Relaxed structures from a DFT study of the (3 3 10)[1-10] symmetric tilt grain boundary in C11b WSi2

They can include metastable forms and reference structures, such as a clean host or a free molecule. Learned potentials proposed many of the starting structures, and made any amorphous part.

One form of the boundary (100 Si and 50 W atoms), relaxed in r2SCAN:
150
Lattice="4.5419 0 0 0 16.308 0 0 0 27.748" pbc="T T T"
W 4.015 12.231 0.019
Si 1.75 8.77 0.218
Si 4.032 5.345 0.377
W 1.763 1.876 0.558
Si 4.02 14.739 0.745
Si 1.746 11.293 0.923
W 4.022 7.86 1.109
Si 1.757 4.409 1.303
Si 4.033 0.955 1.45
W 1.746 13.809 1.639
Si 4.016 10.35 1.877
Si 1.753 6.928 2.025
W 4.036 3.455 2.164
Si 1.762 0.019 2.395
Si 4.01 12.86 2.517
W 1.747 9.419 2.776
Si 4.023 5.986 2.918
Si 1.772 2.539 3.076
W 4.034 15.389 3.307
Si 1.737 11.949 3.475
Si 4.028 8.483 3.67
W 1.758 5.028 3.774
Si 4.092 1.598 3.999
Si 1.748 14.495 4.173
W 3.971 10.996 4.396
Si 3.96 4.102 4.621
Si 1.727 7.438 4.589
W 1.841 0.673 4.922
Si 4.016 13.478 4.934
Si 1.713 10.155 5.265
W 4.024 6.597 5.464
Si 1.882 3.126 5.666
Si 4.132 16.134 5.927
W 1.733 12.661 5.963
Si 3.554 8.976 6.216
W 4.06 2.307 6.459
Si 2.116 15.05 6.603
Si 0.554 4.68 6.698
Si 3.988 12.834 7.214
Si 2.426 6.896 7.309
W 0.482 10.461 7.453
Si 0.988 0.822 7.696
W 2.809 4.507 7.948
Si 0.41 7.98 7.984
Si 2.66 11.28 8.245
W 0.518 14.751 8.448
Si 2.828 2.001 8.647
Si 0.526 5.324 8.978
W 2.701 8.827 8.99
Si 0.582 12.256 9.29
Si 2.815 15.592 9.322
W 0.571 2.842 9.516
Si 2.794 6.341 9.739
Si 0.45 9.752 9.913
W 2.784 13.182 10.137
Si 0.514 0.329 10.241
Si 2.805 3.795 10.436
W 0.508 7.235 10.605
Si 2.77 10.693 10.835
Si 0.519 14.14 10.993
W 2.795 1.265 11.135
Si 0.532 4.706 11.395
Si 2.78 8.173 11.517
W 0.506 11.609 11.747
Si 2.789 15.082 11.886
Si 0.526 2.196 12.034
W 2.796 5.655 12.272
Si 0.508 9.109 12.461
Si 2.785 12.563 12.609
W 0.52 16.014 12.803
Si 2.796 3.139 12.988
Si 0.522 6.585 13.166
W 2.779 10.03 13.353
Si 0.509 13.499 13.535
Si 2.792 0.616 13.693
W 0.527 4.077 13.893
Si 2.792 7.538 14.092
Si 0.509 10.963 14.251
W 2.779 14.432 14.432
Si 0.522 1.569 14.619
Si 2.796 5.015 14.797
W 0.52 8.448 14.983
Si 2.785 11.899 15.177
Si 0.508 15.352 15.324
W 2.796 2.499 15.513
Si 0.526 5.958 15.751
Si 2.789 9.38 15.899
W 0.506 12.853 16.038
Si 2.78 16.289 16.269
Si 0.532 3.448 16.391
W 2.795 6.889 16.65
Si 0.519 10.322 16.792
Si 2.77 13.769 16.95
W 0.508 0.919 17.181
Si 2.805 4.359 17.349
Si 0.514 7.825 17.544
W 2.784 11.28 17.648
Si 0.45 14.71 17.873
Si 2.794 1.813 18.047
W 0.571 5.312 18.27
Si 2.815 8.87 18.463
Si 0.582 12.206 18.496
Si 0.526 2.83 18.808
W 2.701 15.635 18.796
Si 2.828 6.153 19.139
W 0.518 9.711 19.338
Si 2.66 13.182 19.54
Si 0.41 0.174 19.801
W 2.809 3.647 19.838
Si 0.988 7.332 20.09
W 0.482 14.001 20.333
Si 2.426 1.258 20.477
Si 3.988 11.628 20.572
Si 0.554 3.474 21.088
Si 2.116 9.412 21.183
W 4.06 5.847 21.327
Si 3.554 15.486 21.57
W 1.733 11.801 21.822
Si 4.132 8.328 21.858
Si 1.882 5.028 22.119
W 4.024 1.557 22.322
Si 1.713 14.307 22.521
W 1.841 7.481 22.864
Si 4.016 10.984 22.852
Si 1.727 0.716 23.196
Si 3.96 4.052 23.164
W 3.971 13.466 23.39
Si 1.748 9.967 23.613
Si 4.092 6.556 23.787
W 1.758 3.126 24.011
Si 4.028 15.979 24.115
Si 1.737 12.513 24.31
W 4.034 9.073 24.479
Si 1.772 5.615 24.709
Si 4.023 2.168 24.867
W 1.747 15.043 25.009
Si 4.01 11.602 25.269
Si 1.762 8.135 25.391
W 4.036 4.699 25.621
Si 1.753 1.226 25.76
Si 4.016 14.112 25.909
W 1.746 10.653 26.146
Si 4.033 7.198 26.335
Si 1.757 3.745 26.483
W 4.022 0.294 26.677
Si 1.746 13.169 26.862
Si 4.02 9.723 27.04
W 1.763 6.278 27.227
Si 4.032 2.809 27.409
Si 1.75 15.692 27.567

One form of the boundary (100 Si and 50 W atoms), relaxed in r2SCAN:
150
Lattice="4.5419 0 0 0 16.308 0 0 0 27.842" pbc="T T T"
W 1.91 10.185 0.193
Si 4.162 6.742 0.388
Si 1.907 3.293 0.533
W 4.201 16.161 0.698
Si 1.93 12.702 0.894
Si 4.176 9.263 1.086
W 1.886 5.817 1.282
Si 4.181 2.355 1.481
Si 1.941 15.234 1.602
W 4.2 11.762 1.78
Si 1.891 8.324 2.049
Si 4.151 4.854 2.165
W 1.923 1.428 2.351
Si 4.228 14.29 2.489
Si 1.926 10.838 2.718
W 4.148 7.385 2.963
Si 1.871 3.942 3.095
Si 4.214 0.506 3.26
W 1.963 13.349 3.396
Si 4.2 9.908 3.653
Si 1.851 6.477 3.857
W 4.125 2.993 4.004
Si 1.948 15.865 4.144
Si 4.213 12.402 4.242
Si 4.101 5.466 4.577
W 1.929 8.961 4.574
Si 1.858 2.12 4.86
W 4.299 14.893 4.985
Si 1.948 11.465 5.296
Si 4.158 8.096 5.49
W 1.783 4.584 5.578
Si 2.089 14.163 5.964
Si 3.272 0.66 6.116
W 4.172 10.603 6.142
Si 2.296 6.893 6.423
Si 4.538 13.018 6.556
Si 4.033 4.493 6.719
W 0.451 2.187 7.052
Si 0.901 8.86 7.37
Si 0.427 15.946 7.534
W 2.358 12.35 7.705
Si 2.597 3.056 7.881
W 0.376 6.469 8.052
Si 2.759 9.914 8.295
W 2.593 0.578 8.625
Si 0.185 13.265 8.762
Si 0.435 3.968 8.902
Si 2.672 7.291 8.988
W 0.416 10.81 9.26
Si 2.532 14.386 9.253
Si 0.328 1.453 9.516
W 2.643 4.881 9.806
Si 0.375 8.312 9.908
Si 2.629 11.757 10.172
W 0.306 15.231 10.239
Si 2.627 2.382 10.45
Si 0.375 5.834 10.632
W 2.651 9.249 10.833
Si 0.357 12.689 11.111
Si 2.594 16.156 11.141
W 0.356 3.311 11.386
Si 2.647 6.761 11.564
Si 0.37 10.176 11.746
W 2.62 13.654 11.936
Si 0.337 0.809 12.082
Si 2.632 4.254 12.259
W 0.377 7.697 12.481
Si 2.64 11.125 12.687
Si 0.344 14.591 12.814
W 2.611 1.724 12.989
Si 0.359 5.191 13.192
Si 2.647 8.611 13.38
W 0.368 12.068 13.58
Si 2.615 15.534 13.728
Si 0.344 2.659 13.886
W 2.632 6.123 14.114
Si 0.38 9.566 14.309
Si 2.634 13.015 14.454
W 0.341 0.147 14.619
Si 2.612 3.606 14.815
Si 0.366 7.045 15.007
W 2.656 10.491 15.203
Si 0.361 13.953 15.402
Si 2.601 1.074 15.523
W 0.342 4.546 15.701
Si 2.651 7.984 15.97
Si 0.391 11.454 16.086
W 2.619 14.88 16.272
Si 0.314 2.018 16.41
Si 2.616 5.47 16.639
W 0.394 8.923 16.884
Si 2.671 12.366 17.016
Si 0.327 15.802 17.181
W 2.579 2.959 17.317
Si 0.342 6.4 17.574
Si 2.691 9.831 17.778
W 0.416 13.315 17.925
Si 2.594 0.443 18.065
Si 0.329 3.906 18.163
W 2.613 7.347 18.495
Si 0.44 10.842 18.498
Si 2.684 14.188 18.781
W 0.243 1.415 18.906
Si 2.594 4.843 19.217
Si 0.384 8.212 19.411
W 2.759 11.724 19.499
Si 2.453 2.145 19.885
Si 1.27 15.648 20.037
W 0.37 5.705 20.063
Si 2.246 9.415 20.344
Si 0.004 3.29 20.477
Si 0.509 11.815 20.64
W 4.091 14.121 20.973
Si 3.641 7.448 21.291
Si 4.115 0.362 21.455
W 2.184 3.958 21.626
Si 1.944 13.252 21.802
W 4.166 9.839 21.973
Si 1.783 6.394 22.216
W 1.948 15.73 22.546
Si 4.357 3.043 22.683
Si 4.107 12.34 22.823
Si 1.87 9.017 22.909
Si 2.01 1.922 23.174
W 4.125 5.498 23.181
Si 4.214 14.855 23.437
W 1.899 11.427 23.727
Si 4.167 7.996 23.829
Si 1.913 4.551 24.093
W 4.236 1.077 24.16
Si 1.915 13.926 24.371
Si 4.167 10.474 24.553
W 1.891 7.059 24.754
Si 4.184 3.619 25.032
Si 1.948 0.152 25.062
W 4.185 12.997 25.307
Si 1.895 9.547 25.485
Si 4.172 6.132 25.667
W 1.922 2.654 25.857
Si 4.205 15.499 26.003
Si 1.91 12.054 26.18
W 4.165 8.611 26.402
Si 1.902 5.183 26.608
Si 4.198 1.717 26.735
W 1.931 14.584 26.91
Si 4.183 11.117 27.113
Si 1.895 7.697 27.301
W 4.174 4.24 27.501
Si 1.927 0.774 27.649
Si 4.198 13.649 27.807

One form of the boundary (100 Si and 50 W atoms), relaxed in r2SCAN:
150
Lattice="4.5419 0 0 0 16.308 0 0 0 27.8972" pbc="T T T"
W 2.852 12.222 0
Si 0.575 8.769 0.195
Si 2.846 5.347 0.351
W 0.584 1.881 0.542
Si 2.859 14.726 0.725
Si 0.577 11.285 0.906
W 2.846 7.856 1.091
Si 0.587 4.417 1.292
Si 2.856 0.949 1.437
W 0.587 13.795 1.602
Si 2.843 10.348 1.862
Si 0.576 6.925 2.014
W 2.858 3.46 2.149
Si 0.586 0.01 2.348
Si 2.852 12.867 2.549
W 0.569 9.409 2.758
Si 2.853 5.988 2.911
Si 0.591 2.544 3.057
W 2.851 15.368 3.262
Si 0.571 11.936 3.456
Si 2.831 8.491 3.68
W 0.578 5.021 3.773
Si 2.838 1.592 3.962
Si 0.565 14.432 4.08
W 2.87 10.996 4.377
Si 2.924 4.097 4.629
Si 0.591 7.433 4.588
W 0.588 0.666 4.832
Si 2.828 13.458 5.114
Si 0.586 10.15 5.223
W 2.84 6.596 5.455
Si 0.453 3.076 5.657
Si 2.931 16.134 5.819
W 0.534 12.621 5.965
Si 3.289 9.017 6.269
Si 0.704 15.08 6.402
W 2.807 2.264 6.464
Si 1.731 4.671 6.689
Si 4.328 6.887 7.371
W 1.677 10.403 7.483
Si 3.707 13.798 7.73
Si 1.416 0.785 7.793
W 3.997 4.491 7.977
Si 1.816 7.957 7.991
Si 3.939 11.366 8.139
W 1.601 14.727 8.643
Si 3.989 1.98 8.668
Si 1.712 5.317 8.994
W 4.054 8.818 9.01
Si 1.652 12.23 9.193
Si 3.863 15.664 9.451
W 1.662 2.826 9.573
Si 3.974 6.337 9.775
Si 1.746 9.758 9.936
W 3.942 13.187 10.2
Si 1.66 0.325 10.344
Si 3.967 3.799 10.47
W 1.714 7.233 10.647
Si 3.978 10.7 10.841
Si 1.666 14.093 11.103
W 3.943 1.283 11.202
Si 1.691 4.711 11.438
Si 3.978 8.178 11.554
W 1.695 11.6 11.793
Si 3.944 15.078 11.966
Si 1.68 2.209 12.098
W 3.967 5.661 12.316
Si 1.703 9.104 12.502
Si 3.96 12.532 12.686
W 1.675 16.011 12.874
Si 3.957 3.156 13.036
Si 1.697 6.592 13.216
W 3.972 10.027 13.401
Si 1.687 13.488 13.6
Si 3.949 0.626 13.75
W 1.69 4.086 13.948
Si 3.967 7.539 14.144
Si 1.696 10.961 14.3
W 3.958 14.427 14.49
Si 1.683 1.582 14.674
Si 3.965 5.023 14.855
W 1.696 8.452 15.039
Si 3.955 11.891 15.241
Si 1.685 15.359 15.385
W 3.955 2.513 15.551
Si 1.699 5.96 15.811
Si 3.966 9.383 15.963
W 1.684 12.848 16.098
Si 3.956 16.298 16.296
Si 1.689 3.441 16.498
W 3.973 6.899 16.707
Si 1.689 10.32 16.86
Si 3.951 13.764 17.005
W 1.691 0.94 17.211
Si 3.971 4.372 17.405
Si 1.711 7.817 17.629
W 3.964 11.287 17.722
Si 1.704 14.716 17.91
Si 3.977 1.876 18.029
W 1.672 5.312 18.326
Si 3.95 8.875 18.537
Si 1.618 12.211 18.578
W 3.953 15.642 18.781
Si 1.714 2.85 19.063
Si 3.956 6.158 19.172
W 1.702 9.712 19.403
Si 4.089 13.232 19.606
Si 1.611 0.174 19.767
W 4.008 3.687 19.914
Si 1.253 7.291 20.217
Si 3.838 1.228 20.351
W 1.734 14.044 20.412
Si 2.81 11.637 20.638
Si 0.214 9.421 21.32
W 2.865 5.905 21.431
Si 0.835 2.51 21.679
Si 3.126 15.523 21.742
Si 2.726 8.351 21.94
W 0.545 11.817 21.926
Si 0.603 4.942 22.088
W 2.941 1.581 22.591
Si 0.553 14.328 22.617
Si 2.83 10.991 22.943
W 0.488 7.49 22.958
Si 2.89 4.078 23.141
Si 0.679 0.644 23.399
W 2.88 13.482 23.522
Si 0.567 9.971 23.724
Si 2.796 6.55 23.884
W 0.599 3.121 24.148
Si 2.882 15.983 24.293
Si 0.575 12.509 24.418
W 2.828 9.075 24.596
Si 0.563 5.608 24.79
Si 2.876 2.215 25.051
W 0.599 15.025 25.151
Si 2.851 11.597 25.387
Si 0.564 8.13 25.503
W 2.847 4.708 25.741
Si 0.598 1.23 25.915
Si 2.862 14.099 26.047
W 0.575 10.647 26.265
Si 2.839 7.204 26.451
Si 0.582 3.776 26.635
W 2.867 0.297 26.823
Si 0.585 13.152 26.984
Si 2.845 9.716 27.165
W 0.57 6.281 27.349
Si 2.855 2.82 27.548
Si 0.593 15.682 27.698

The cleaved cell (100 Si and 50 W atoms, net moment 0.6 μB), relaxed in r2SCAN:
150
Lattice="4.5419 0 0 0 16.308 0 0 0 40.748" pbc="T T F"
W 0.524 10.267 6.772
Si 0.687 0.811 7.122
W 2.798 4.414 7.295
Si 0.523 7.842 7.335
Si 2.795 11.247 7.343
Si 2.819 1.993 7.78
W 0.524 14.77 7.795
Si 0.529 5.369 7.879
Si 0.523 12.28 8.235
W 2.795 8.833 8.25
Si 2.799 15.699 8.439
W 0.531 2.837 8.732
Si 2.797 6.349 8.83
Si 0.524 9.745 9.141
W 2.792 13.213 9.272
Si 0.519 0.33 9.501
Si 2.799 3.809 9.653
W 0.527 7.252 9.844
Si 2.794 10.719 9.962
Si 0.522 14.121 10.193
W 2.798 1.298 10.347
Si 0.53 4.758 10.508
Si 2.798 8.18 10.713
W 0.522 11.635 10.908
Si 2.792 15.091 11.06
Si 0.526 2.232 11.242
W 2.801 5.67 11.47
Si 0.526 9.116 11.65
Si 2.792 12.567 11.777
W 0.523 16.025 12.012
Si 2.799 3.169 12.179
Si 0.53 6.603 12.358
W 2.796 10.065 12.541
Si 0.519 13.516 12.713
Si 2.794 0.644 12.884
W 0.531 4.102 13.09
Si 2.803 7.563 13.277
Si 0.523 10.994 13.416
W 2.786 14.456 13.619
Si 0.527 1.596 13.811
Si 2.803 5.048 13.983
W 0.531 8.478 14.183
Si 2.796 11.925 14.358
Si 0.515 15.373 14.52
W 2.802 2.524 14.715
Si 0.534 5.987 14.938
Si 2.801 9.414 15.079
W 0.515 12.881 15.226
Si 2.786 0.01 15.454
Si 0.538 3.482 15.578
W 2.803 6.919 15.844
Si 0.53 10.352 15.975
Si 2.779 13.797 16.136
W 0.516 0.946 16.378
Si 2.811 4.39 16.538
Si 0.523 7.857 16.735
W 2.795 11.312 16.836
Si 0.459 14.739 17.06
Si 2.801 1.845 17.239
W 0.578 5.345 17.467
Si 2.824 8.905 17.645
Si 0.593 12.237 17.68
Si 0.534 2.862 17.996
W 2.707 15.667 17.989
Si 2.838 6.184 18.326
W 0.527 9.743 18.53
Si 2.67 13.212 18.724
Si 0.419 0.209 18.986
W 2.818 3.682 19.028
Si 1.007 7.366 19.286
W 0.497 14.037 19.519
Si 2.425 1.294 19.675
Si 4.004 11.665 19.759
Si 0.563 3.511 20.274
Si 2.148 9.449 20.356
W 4.071 5.881 20.515
Si 3.566 15.519 20.755
Si 4.15 8.362 21.049
W 1.75 11.838 21.004
Si 1.898 5.056 21.311
W 4.04 1.589 21.506
Si 1.73 14.339 21.708
W 1.863 7.511 22.041
Si 4.035 11.016 22.038
Si 1.743 0.75 22.392
Si 3.976 4.084 22.355
W 3.991 13.501 22.564
Si 1.767 9.998 22.793
Si 4.109 6.584 22.976
W 1.773 3.157 23.202
Si 4.045 16.01 23.303
Si 1.757 12.542 23.494
W 4.052 9.099 23.653
Si 1.789 5.643 23.897
Si 4.038 2.196 24.06
W 1.765 15.075 24.189
Si 4.03 11.637 24.454
Si 1.782 8.163 24.577
W 4.054 4.725 24.809
Si 1.768 1.257 24.959
Si 4.033 14.141 25.098
W 1.766 10.678 25.31
Si 4.053 7.224 25.52
Si 1.772 3.77 25.679
W 4.038 0.323 25.86
Si 1.764 13.199 26.045
Si 4.041 9.751 26.22
W 1.782 6.299 26.412
Si 4.046 2.835 26.611
Si 1.766 15.714 26.762
W 4.035 12.262 26.935
Si 1.774 8.8 27.147
Si 4.05 5.37 27.329
W 1.774 1.9 27.503
Si 4.037 14.758 27.69
Si 1.767 11.329 27.857
W 4.045 7.869 28.026
Si 1.779 4.414 28.234
Si 4.042 0.962 28.398
W 1.767 13.833 28.558
Si 4.041 10.373 28.758
Si 1.777 6.953 28.978
W 4.049 3.474 29.107
Si 1.768 0.025 29.346
Si 4.034 12.904 29.517
W 1.768 9.443 29.641
Si 4.048 6.019 29.881
Si 1.78 2.556 30.06
W 4.04 15.406 30.232
Si 1.766 11.948 30.411
Si 4.043 8.537 30.604
W 1.777 5.051 30.751
Si 4.048 1.591 30.93
Si 1.754 14.435 31.098
W 4.037 10.995 31.229
Si 4.056 4.095 31.607
Si 1.771 7.634 31.628
W 1.781 0.654 31.862
Si 4.047 13.539 32.213
W 4.049 6.614 32.347
Si 1.756 10.1 32.256
Si 1.78 3.195 32.697
Si 4.078 16.085 32.798
W 1.753 12.532 32.868
Si 3.879 9.12 33.143
Si 1.745 5.731 33.243
W 4.053 2.266 33.322
Si 2.022 14.874 33.499
Si 4.03 11.51 33.827
Si 3.894 4.649 33.976

The cleaved cell (100 Si and 50 W atoms), relaxed in r2SCAN:
150
Lattice="4.5419 0 0 0 16.308 0 0 0 40.748" pbc="T T F"
Si 2.741 9.332 6.486
Si 0.311 12.726 6.882
Si 0.536 3.993 6.973
Si 2.481 6.94 7.117
W 0.492 10.372 7.436
Si 0.915 0.73 7.904
W 2.806 4.472 7.966
Si 0.5 7.927 8.061
Si 2.759 11.307 8.209
Si 2.835 1.985 8.535
W 0.525 14.692 8.51
Si 0.521 5.423 8.835
W 2.797 8.816 9.073
Si 0.529 12.255 9.217
Si 2.816 15.623 9.241
W 0.522 2.821 9.517
Si 2.795 6.339 9.68
Si 0.519 9.761 9.892
W 2.775 13.193 10.123
Si 0.496 0.323 10.28
Si 2.797 3.802 10.401
W 0.522 7.237 10.661
Si 2.79 10.701 10.809
Si 0.508 14.134 10.981
W 2.793 1.281 11.143
Si 0.525 4.736 11.33
Si 2.797 8.171 11.545
W 0.517 11.62 11.748
Si 2.78 15.086 11.86
Si 0.519 2.221 12.032
W 2.793 5.661 12.278
Si 0.523 9.122 12.455
Si 2.785 12.568 12.598
W 0.517 16.019 12.808
Si 2.792 3.16 12.966
Si 0.524 6.594 13.162
W 2.79 10.051 13.36
Si 0.512 13.513 13.518
Si 2.787 0.635 13.676
W 0.524 4.091 13.891
Si 2.797 7.551 14.087
Si 0.517 10.985 14.239
W 2.78 14.449 14.432
Si 0.52 1.587 14.607
Si 2.796 5.036 14.784
W 0.525 8.466 14.991
Si 2.79 11.919 15.17
Si 0.508 15.37 15.321
W 2.795 2.516 15.512
Si 0.527 5.975 15.745
Si 2.795 9.401 15.895
W 0.509 12.873 16.038
Si 2.779 0.002 16.257
Si 0.53 3.468 16.379
W 2.796 6.907 16.655
Si 0.525 10.341 16.789
Si 2.772 13.791 16.944
W 0.508 0.939 17.18
Si 2.803 4.377 17.341
Si 0.517 7.844 17.543
W 2.79 11.302 17.65
Si 0.452 14.732 17.866
Si 2.792 1.836 18.039
W 0.57 5.332 18.273
Si 2.819 8.892 18.455
Si 0.587 12.229 18.49
Si 0.524 2.851 18.8
W 2.7 15.658 18.796
Si 2.829 6.171 19.133
W 0.522 9.729 19.338
Si 2.662 13.205 19.533
Si 0.41 0.2 19.792
W 2.807 3.67 19.834
Si 0.992 7.349 20.092
W 0.488 14.027 20.327
Si 2.42 1.283 20.476
Si 3.991 11.653 20.563
Si 0.551 3.495 21.081
Si 2.13 9.431 21.171
W 4.057 5.866 21.325
Si 3.55 15.508 21.556
W 1.737 11.822 21.81
Si 4.135 8.346 21.859
Si 1.884 5.04 22.122
W 4.024 1.577 22.318
Si 1.718 14.323 22.515
Si 4.02 10.999 22.841
W 1.846 7.494 22.855
Si 1.727 0.738 23.197
Si 3.963 4.069 23.166
W 3.976 13.484 23.372
Si 1.752 9.983 23.601
Si 4.094 6.568 23.787
W 1.759 3.143 24.013
Si 4.03 15.996 24.108
Si 1.743 12.526 24.297
W 4.038 9.083 24.463
Si 1.774 5.63 24.713
Si 4.023 2.185 24.872
W 1.75 15.06 24.995
Si 4.015 11.617 25.258
Si 1.767 8.145 25.388
W 4.038 4.71 25.623
Si 1.753 1.244 25.764
Si 4.019 14.127 25.899
W 1.751 10.661 26.115
Si 4.037 7.21 26.337
Si 1.757 3.757 26.493
W 4.022 0.311 26.67
Si 1.75 13.177 26.841
Si 4.026 9.734 27.033
W 1.766 6.283 27.226
Si 4.03 2.827 27.429
Si 1.751 15.7 27.559
W 4.022 12.244 27.74
Si 1.758 8.775 27.954
Si 4.033 5.349 28.138
W 1.758 1.891 28.316
Si 4.024 14.74 28.484
Si 1.753 11.295 28.648
W 4.029 7.854 28.839
Si 1.761 4.407 29.071
Si 4.027 0.947 29.204
W 1.753 13.813 29.353
Si 4.025 10.349 29.6
Si 1.759 6.941 29.807
W 4.031 3.462 29.944
Si 1.756 0.015 30.136
Si 4.024 12.874 30.307
W 1.755 9.433 30.461
Si 4.03 5.988 30.657
Si 1.759 2.548 30.881
W 4.027 15.382 31.04
Si 1.753 11.909 31.14
Si 4.027 8.545 31.514
W 1.759 5.039 31.561
Si 4.029 1.587 31.742
Si 1.754 14.401 31.864
W 4.024 11.044 32.073
Si 1.756 7.557 32.445
W 1.759 0.601 32.633
Si 4.03 4.13 32.554
W 4.027 6.568 33.028
Si 1.753 10.022 32.977
Si 4.029 13.499 32.997
Si 1.761 3.081 33.439
W 1.756 12.511 33.531
Si 4.034 16.065 33.577
W 4.031 2.185 34.098
Si 1.804 14.829 34.262
